Relaxed structures from a DFT study of CH3CH adsorbed on Mo/N-terminated β-Mo2N(001)

They can include metastable forms and reference structures, such as a clean host or a free molecule. Learned potentials proposed many of the starting structures, and made any amorphous part.

A slab (C2H4Mo72N36), relaxed in rev-vdW-DF2 with the first 72 atoms held:
114
Lattice="12.0037 0 0 -3.0009 9.0027 0 0 0 27.5" pbc="T T F"
Mo 1.511 1.5 6
Mo 7.512 1.5 6
Mo -1.49 4.501 6
Mo 4.511 4.501 6
Mo 1.51 7.502 6
Mo 7.512 7.502 6
N 0.01 0 6.094
N 6.012 0 6.094
N 3.011 3.001 6.094
N 9.013 3.001 6.094
N 0.01 6.002 6.094
N 6.012 6.002 6.094
Mo 4.511 1.5 6.189
Mo 10.513 1.5 6.189
Mo 1.511 4.501 6.189
Mo 7.512 4.501 6.189
Mo -1.49 7.502 6.189
Mo 4.511 7.502 6.189
Mo 3.011 0 7.997
Mo 9.013 0 7.997
Mo 0.01 3.001 7.997
Mo 6.012 3.001 7.997
Mo 3.011 6.002 7.997
Mo 9.013 6.002 7.997
N 1.511 1.5 8.091
N 7.512 1.5 8.091
N -1.49 4.501 8.091
N 4.511 4.501 8.091
N 1.51 7.502 8.091
N 7.512 7.502 8.091
Mo 0.01 0 8.185
Mo 6.012 0 8.185
Mo 3.011 3.001 8.185
Mo 9.013 3.001 8.185
Mo 0.01 6.002 8.185
Mo 6.012 6.002 8.185
Mo 4.511 1.5 9.993
Mo 10.513 1.5 9.993
Mo 1.511 4.501 9.993
Mo 7.512 4.501 9.993
Mo -1.49 7.502 9.993
Mo 4.511 7.502 9.993
N 3.011 0 10.088
N 9.013 0 10.088
N 0.01 3.001 10.088
N 6.012 3.001 10.088
N 3.011 6.002 10.088
N 9.013 6.002 10.088
Mo 1.511 1.5 10.182
Mo 7.512 1.5 10.182
Mo -1.49 4.501 10.182
Mo 4.511 4.501 10.182
Mo 1.51 7.502 10.182
Mo 7.512 7.502 10.182
Mo 0.01 0 11.99
Mo 6.012 0 11.99
Mo 3.011 3.001 11.99
Mo 9.013 3.001 11.99
Mo 0.01 6.002 11.99
Mo 6.012 6.002 11.99
N 4.511 1.5 12.084
N 10.513 1.5 12.084
N 1.511 4.501 12.084
N 7.512 4.501 12.084
N -1.49 7.502 12.084
N 4.511 7.502 12.084
Mo 3.011 0 12.178
Mo 9.013 0 12.178
Mo 0.01 3.001 12.178
Mo 6.012 3.001 12.178
Mo 3.011 6.002 12.178
Mo 9.013 6.002 12.178
N 6.009 0.012 14.062
N 3.01 3 14.057
N 9.024 2.996 14.081
N 0.014 5.995 14.059
N 6.001 6.008 14.056
N -2.973 8.984 14.054
Mo 1.534 1.487 14.156
Mo 7.527 1.507 14.175
Mo 10.525 1.49 14.244
Mo -1.492 4.487 14.172
Mo 4.508 4.504 14.151
Mo 7.503 4.503 14.205
Mo 1.512 7.506 14.16
Mo 7.528 7.477 14.163
Mo -1.425 7.557 14.236
Mo 4.497 1.488 14.274
Mo 1.509 4.507 14.271
Mo 4.524 7.511 14.263
Mo 0.011 0.017 16.049
Mo 9.023 0.03 15.987
Mo 0.001 2.982 15.989
Mo 6.047 3.037 15.98
Mo 8.917 5.912 16.049
Mo 3.02 6.008 15.989
Mo 0.013 8.994 15.992
Mo 2.976 3 16.056
Mo 8.876 3.091 16.107
Mo 0.002 6.017 16.056
Mo 6.105 5.958 16.074
Mo 3.015 8.97 16.058
N 1.524 1.484 16.34
N 7.486 1.464 16.329
N -1.432 4.476 16.308
N 4.483 4.509 16.279
N 1.503 7.501 16.34
N 7.515 7.558 16.311
C 7.846 4.584 17.439
H 6.713 4.498 17.626
H 9.529 4.689 18.847
C 8.428 4.66 18.864
H 8.082 5.565 19.395
H 8.129 3.788 19.473

A slab (C2H4Mo72N36), relaxed in rev-vdW-DF2 with the first 72 atoms held:
114
Lattice="12.0037 0 0 -3.0009 9.0027 0 0 0 27.5" pbc="T T F"
Mo 1.511 1.5 6
Mo 7.512 1.5 6
Mo -1.49 4.501 6
Mo 4.511 4.501 6
Mo 1.51 7.502 6
Mo 7.512 7.502 6
N 0.01 0 6.094
N 6.012 0 6.094
N 3.011 3.001 6.094
N 9.013 3.001 6.094
N 0.01 6.002 6.094
N 6.012 6.002 6.094
Mo 4.511 1.5 6.189
Mo 10.513 1.5 6.189
Mo 1.511 4.501 6.189
Mo 7.512 4.501 6.189
Mo -1.49 7.502 6.189
Mo 4.511 7.502 6.189
Mo 3.011 0 7.997
Mo 9.013 0 7.997
Mo 0.01 3.001 7.997
Mo 6.012 3.001 7.997
Mo 3.011 6.002 7.997
Mo 9.013 6.002 7.997
N 1.511 1.5 8.091
N 7.512 1.5 8.091
N -1.49 4.501 8.091
N 4.511 4.501 8.091
N 1.51 7.502 8.091
N 7.512 7.502 8.091
Mo 0.01 0 8.185
Mo 6.012 0 8.185
Mo 3.011 3.001 8.185
Mo 9.013 3.001 8.185
Mo 0.01 6.002 8.185
Mo 6.012 6.002 8.185
Mo 4.511 1.5 9.993
Mo 10.513 1.5 9.993
Mo 1.511 4.501 9.993
Mo 7.512 4.501 9.993
Mo -1.49 7.502 9.993
Mo 4.511 7.502 9.993
N 3.011 0 10.088
N 9.013 0 10.088
N 0.01 3.001 10.088
N 6.012 3.001 10.088
N 3.011 6.002 10.088
N 9.013 6.002 10.088
Mo 1.511 1.5 10.182
Mo 7.512 1.5 10.182
Mo -1.49 4.501 10.182
Mo 4.511 4.501 10.182
Mo 1.51 7.502 10.182
Mo 7.512 7.502 10.182
Mo 0.01 0 11.99
Mo 6.012 0 11.99
Mo 3.011 3.001 11.99
Mo 9.013 3.001 11.99
Mo 0.01 6.002 11.99
Mo 6.012 6.002 11.99
N 4.511 1.5 12.084
N 10.513 1.5 12.084
N 1.511 4.501 12.084
N 7.512 4.501 12.084
N -1.49 7.502 12.084
N 4.511 7.502 12.084
Mo 3.011 0 12.178
Mo 9.013 0 12.178
Mo 0.01 3.001 12.178
Mo 6.012 3.001 12.178
Mo 3.011 6.002 12.178
Mo 9.013 6.002 12.178
N 6.001 0.01 14.072
N 3 3.024 14.058
N 9.027 2.982 14.056
N 0.013 6.01 14.064
N 6.024 5.994 14.072
N -2.99 8.998 14.063
Mo 1.501 1.509 14.157
Mo 4.505 1.527 14.247
Mo 7.506 1.491 14.168
Mo -1.475 4.493 14.155
Mo 4.518 4.515 14.178
Mo 7.515 4.473 14.246
Mo 1.512 7.514 14.186
Mo 4.503 7.495 14.176
Mo 7.511 7.493 14.174
Mo 10.552 1.526 14.26
Mo 1.479 4.482 14.268
Mo -1.491 7.501 14.271
Mo 3.024 0.014 15.994
Mo 0.011 3.001 15.986
Mo 6.011 3.005 15.998
Mo 9.003 5.986 15.993
Mo 3.06 6.061 16.036
Mo 5.934 8.918 16.041
Mo 0.034 0.009 16.06
Mo 3.006 2.971 16.053
Mo 9.015 3.025 16.051
Mo -0.021 5.99 16.062
Mo 5.9 6.118 16.074
Mo 3.133 8.9 16.075
N 1.505 1.508 16.346
N 7.511 1.556 16.318
N -1.484 4.488 16.346
N 4.504 4.467 16.324
N 1.463 7.511 16.327
N 7.577 7.488 16.32
C 4.574 7.565 17.264
H 5.358 8.342 17.8
H 3.127 6.133 18.2
C 3.91 6.908 18.48
H 4.616 6.341 19.112
H 3.35 7.619 19.111

A slab (C2H4Mo72N36), relaxed in rev-vdW-DF2 with the first 72 atoms held:
114
Lattice="12.0037 0 0 -3.0009 9.0027 0 0 0 27.5" pbc="T T F"
Mo 1.511 1.5 6
Mo 7.512 1.5 6
Mo -1.49 4.501 6
Mo 4.511 4.501 6
Mo 1.51 7.502 6
Mo 7.512 7.502 6
N 0.01 0 6.094
N 6.012 0 6.094
N 3.011 3.001 6.094
N 9.013 3.001 6.094
N 0.01 6.002 6.094
N 6.012 6.002 6.094
Mo 4.511 1.5 6.189
Mo 10.513 1.5 6.189
Mo 1.511 4.501 6.189
Mo 7.512 4.501 6.189
Mo -1.49 7.502 6.189
Mo 4.511 7.502 6.189
Mo 3.011 0 7.997
Mo 9.013 0 7.997
Mo 0.01 3.001 7.997
Mo 6.012 3.001 7.997
Mo 3.011 6.002 7.997
Mo 9.013 6.002 7.997
N 1.511 1.5 8.091
N 7.512 1.5 8.091
N -1.49 4.501 8.091
N 4.511 4.501 8.091
N 1.51 7.502 8.091
N 7.512 7.502 8.091
Mo 0.01 0 8.185
Mo 6.012 0 8.185
Mo 3.011 3.001 8.185
Mo 9.013 3.001 8.185
Mo 0.01 6.002 8.185
Mo 6.012 6.002 8.185
Mo 4.511 1.5 9.993
Mo 10.513 1.5 9.993
Mo 1.511 4.501 9.993
Mo 7.512 4.501 9.993
Mo -1.49 7.502 9.993
Mo 4.511 7.502 9.993
N 3.011 0 10.088
N 9.013 0 10.088
N 0.01 3.001 10.088
N 6.012 3.001 10.088
N 3.011 6.002 10.088
N 9.013 6.002 10.088
Mo 1.511 1.5 10.182
Mo 7.512 1.5 10.182
Mo -1.49 4.501 10.182
Mo 4.511 4.501 10.182
Mo 1.51 7.502 10.182
Mo 7.512 7.502 10.182
Mo 0.01 0 11.99
Mo 6.012 0 11.99
Mo 3.011 3.001 11.99
Mo 9.013 3.001 11.99
Mo 0.01 6.002 11.99
Mo 6.012 6.002 11.99
N 4.511 1.5 12.084
N 10.513 1.5 12.084
N 1.511 4.501 12.084
N 7.512 4.501 12.084
N -1.49 7.502 12.084
N 4.511 7.502 12.084
Mo 3.011 0 12.178
Mo 9.013 0 12.178
Mo 0.01 3.001 12.178
Mo 6.012 3.001 12.178
Mo 3.011 6.002 12.178
Mo 9.013 6.002 12.178
N -0.003 0.012 14.057
N 3.019 2.997 14.059
N 9.009 3.007 14.062
N 0.004 6.01 14.074
N 6.004 5.999 14.062
N 3.013 8.991 14.054
Mo 1.507 1.517 14.153
Mo 7.516 1.497 14.152
Mo -1.483 4.522 14.176
Mo 1.482 4.467 14.193
Mo 4.499 4.506 14.174
Mo 1.503 7.493 14.172
Mo 7.508 7.509 14.16
Mo 4.576 7.559 14.239
Mo 4.51 1.492 14.261
Mo 10.503 1.501 14.273
Mo 7.512 4.508 14.265
Mo -1.48 7.518 14.252
Mo 3.011 0.013 15.993
Mo 0.005 3.004 15.963
Mo 6.013 2.992 15.992
Mo 9.036 6.01 15.99
Mo 6.008 8.998 15.984
Mo 6.04 0.024 16.05
Mo 8.973 3.006 16.059
Mo 2.939 3.06 16.066
Mo 0.109 5.851 16.113
Mo 2.972 5.961 16.078
Mo 6.039 6.029 16.058
Mo -2.974 8.958 16.051
N 1.486 1.49 16.307
N 7.528 1.491 16.343
N 4.569 4.482 16.307
N 10.471 4.483 16.332
N 7.521 7.511 16.346
N 1.492 7.568 16.288
C 1.627 4.869 17.415
H 1.538 3.809 17.791
H 3.264 6.334 18.029
C 2.398 5.672 18.453
H 1.792 6.429 18.972
H 2.937 5.04 19.174

A slab (C2H4Mo72N36), relaxed in rev-vdW-DF2 with the first 72 atoms held:
114
Lattice="12.0037 0 0 -3.0009 9.0027 0 0 0 27.5" pbc="T T F"
Mo 1.511 1.5 6
Mo 7.512 1.5 6
Mo -1.49 4.501 6
Mo 4.511 4.501 6
Mo 1.51 7.502 6
Mo 7.512 7.502 6
N 0.01 0 6.094
N 6.012 0 6.094
N 3.011 3.001 6.094
N 9.013 3.001 6.094
N 0.01 6.002 6.094
N 6.012 6.002 6.094
Mo 4.511 1.5 6.189
Mo 10.513 1.5 6.189
Mo 1.511 4.501 6.189
Mo 7.512 4.501 6.189
Mo -1.49 7.502 6.189
Mo 4.511 7.502 6.189
Mo 3.011 0 7.997
Mo 9.013 0 7.997
Mo 0.01 3.001 7.997
Mo 6.012 3.001 7.997
Mo 3.011 6.002 7.997
Mo 9.013 6.002 7.997
N 1.511 1.5 8.091
N 7.512 1.5 8.091
N -1.49 4.501 8.091
N 4.511 4.501 8.091
N 1.51 7.502 8.091
N 7.512 7.502 8.091
Mo 0.01 0 8.185
Mo 6.012 0 8.185
Mo 3.011 3.001 8.185
Mo 9.013 3.001 8.185
Mo 0.01 6.002 8.185
Mo 6.012 6.002 8.185
Mo 4.511 1.5 9.993
Mo 10.513 1.5 9.993
Mo 1.511 4.501 9.993
Mo 7.512 4.501 9.993
Mo -1.49 7.502 9.993
Mo 4.511 7.502 9.993
N 3.011 0 10.088
N 9.013 0 10.088
N 0.01 3.001 10.088
N 6.012 3.001 10.088
N 3.011 6.002 10.088
N 9.013 6.002 10.088
Mo 1.511 1.5 10.182
Mo 7.512 1.5 10.182
Mo -1.49 4.501 10.182
Mo 4.511 4.501 10.182
Mo 1.51 7.502 10.182
Mo 7.512 7.502 10.182
Mo 0.01 0 11.99
Mo 6.012 0 11.99
Mo 3.011 3.001 11.99
Mo 9.013 3.001 11.99
Mo 0.01 6.002 11.99
Mo 6.012 6.002 11.99
N 4.511 1.5 12.084
N 10.513 1.5 12.084
N 1.511 4.501 12.084
N 7.512 4.501 12.084
N -1.49 7.502 12.084
N 4.511 7.502 12.084
Mo 3.011 0 12.178
Mo 9.013 0 12.178
Mo 0.01 3.001 12.178
Mo 6.012 3.001 12.178
Mo 3.011 6.002 12.178
Mo 9.013 6.002 12.178
N 0.004 6.012 14.047
N 0.016 0.012 14.072
N 3.017 3.005 14.065
N 9.014 3.002 14.057
Mo 4.51 4.489 14.124
N 6.02 6.004 14.052
N 3.024 8.996 14.057
Mo 1.544 1.512 14.19
Mo 4.52 1.486 14.25
Mo 7.538 1.482 14.153
Mo -1.494 4.493 14.155
Mo 1.492 4.508 14.235
Mo 1.524 7.494 14.161
Mo 4.562 7.543 14.236
Mo 7.519 7.499 14.165
Mo 10.514 1.503 14.272
Mo 7.5 4.497 14.263
Mo -1.48 7.519 14.265
Mo 3.025 0.018 15.995
Mo 0.005 3.017 15.976
Mo 6.03 2.982 15.969
Mo -0.013 6.033 16.037
Mo 6.013 6.04 16.05
Mo 9.012 6.002 15.982
Mo 3.005 8.986 16.049
Mo 6.019 8.998 15.988
Mo 8.981 3.01 16.054
Mo 2.898 3.058 16.137
Mo 2.945 5.895 16.067
Mo 8.996 8.981 16.07
N 4.589 4.47 16.227
N 1.464 1.471 16.335
N 7.526 1.471 16.332
N -1.501 4.505 16.312
N 1.498 7.513 16.325
N 7.515 7.498 16.348
C 2.222 4.615 17.613
H 3.401 2.709 18.047
H 1.179 4.711 17.987
C 3.007 3.71 18.527
H 3.955 4.141 18.882
H 2.411 3.325 19.366

A slab (C2H4Mo72N36), relaxed in rev-vdW-DF2 with the first 72 atoms held:
114
Lattice="12.0037 0 0 -3.0009 9.0027 0 0 0 27.5" pbc="T T F"
Mo 1.511 1.5 6
Mo 7.512 1.5 6
Mo -1.49 4.501 6
Mo 4.511 4.501 6
Mo 1.51 7.502 6
Mo 7.512 7.502 6
N 0.01 0 6.094
N 6.012 0 6.094
N 3.011 3.001 6.094
N 9.013 3.001 6.094
N 0.01 6.002 6.094
N 6.012 6.002 6.094
Mo 4.511 1.5 6.189
Mo 10.513 1.5 6.189
Mo 1.511 4.501 6.189
Mo 7.512 4.501 6.189
Mo -1.49 7.502 6.189
Mo 4.511 7.502 6.189
Mo 3.011 0 7.997
Mo 9.013 0 7.997
Mo 0.01 3.001 7.997
Mo 6.012 3.001 7.997
Mo 3.011 6.002 7.997
Mo 9.013 6.002 7.997
N 1.511 1.5 8.091
N 7.512 1.5 8.091
N -1.49 4.501 8.091
N 4.511 4.501 8.091
N 1.51 7.502 8.091
N 7.512 7.502 8.091
Mo 0.01 0 8.185
Mo 6.012 0 8.185
Mo 3.011 3.001 8.185
Mo 9.013 3.001 8.185
Mo 0.01 6.002 8.185
Mo 6.012 6.002 8.185
Mo 4.511 1.5 9.993
Mo 10.513 1.5 9.993
Mo 1.511 4.501 9.993
Mo 7.512 4.501 9.993
Mo -1.49 7.502 9.993
Mo 4.511 7.502 9.993
N 3.011 0 10.088
N 9.013 0 10.088
N 0.01 3.001 10.088
N 6.012 3.001 10.088
N 3.011 6.002 10.088
N 9.013 6.002 10.088
Mo 1.511 1.5 10.182
Mo 7.512 1.5 10.182
Mo -1.49 4.501 10.182
Mo 4.511 4.501 10.182
Mo 1.51 7.502 10.182
Mo 7.512 7.502 10.182
Mo 0.01 0 11.99
Mo 6.012 0 11.99
Mo 3.011 3.001 11.99
Mo 9.013 3.001 11.99
Mo 0.01 6.002 11.99
Mo 6.012 6.002 11.99
N 4.511 1.5 12.084
N 10.513 1.5 12.084
N 1.511 4.501 12.084
N 7.512 4.501 12.084
N -1.49 7.502 12.084
N 4.511 7.502 12.084
Mo 3.011 0 12.178
Mo 9.013 0 12.178
Mo 0.01 3.001 12.178
Mo 6.012 3.001 12.178
Mo 3.011 6.002 12.178
Mo 9.013 6.002 12.178
N 0.008 0.011 14.038
N 3.027 2.993 14.056
N 9.014 3.006 14.071
N 0.015 5.995 14.069
N 6.016 6.002 14.055
Mo 1.508 7.483 14.139
Mo 7.517 7.5 14.14
N 3.012 8.999 14.053
Mo 1.522 1.485 14.165
Mo 7.52 1.499 14.164
Mo 4.573 1.553 14.229
Mo -1.463 4.506 14.19
Mo 4.538 4.483 14.155
Mo -1.502 7.508 14.24
Mo 10.529 1.514 14.272
Mo 1.517 4.494 14.252
Mo 7.512 4.504 14.272
Mo 4.505 7.504 14.26
Mo 6.019 0.028 16.048
Mo 9.007 0.003 15.979
Mo 0.024 3.033 16
Mo 6.019 2.992 15.987
Mo 3.025 5.983 15.977
Mo 9.007 6.014 15.974
Mo 3.004 3.001 16.05
Mo 9.015 2.98 16.067
Mo 5.958 6 16.052
Mo -0.097 6.08 16.13
Mo -0.05 8.914 16.059
Mo -2.995 8.996 16.059
N 1.499 1.514 16.311
N 7.518 1.505 16.346
N 4.52 4.465 16.341
N 10.489 4.485 16.348
N 1.6 7.471 16.253
N 7.477 7.497 16.267
C -0.726 7.574 17.605
H 9.27 6.758 18.197
H -2.697 8.557 18.154
C -2.047 7.637 18.334
H 0.143 7.569 18.3
H -1.912 7.698 19.43
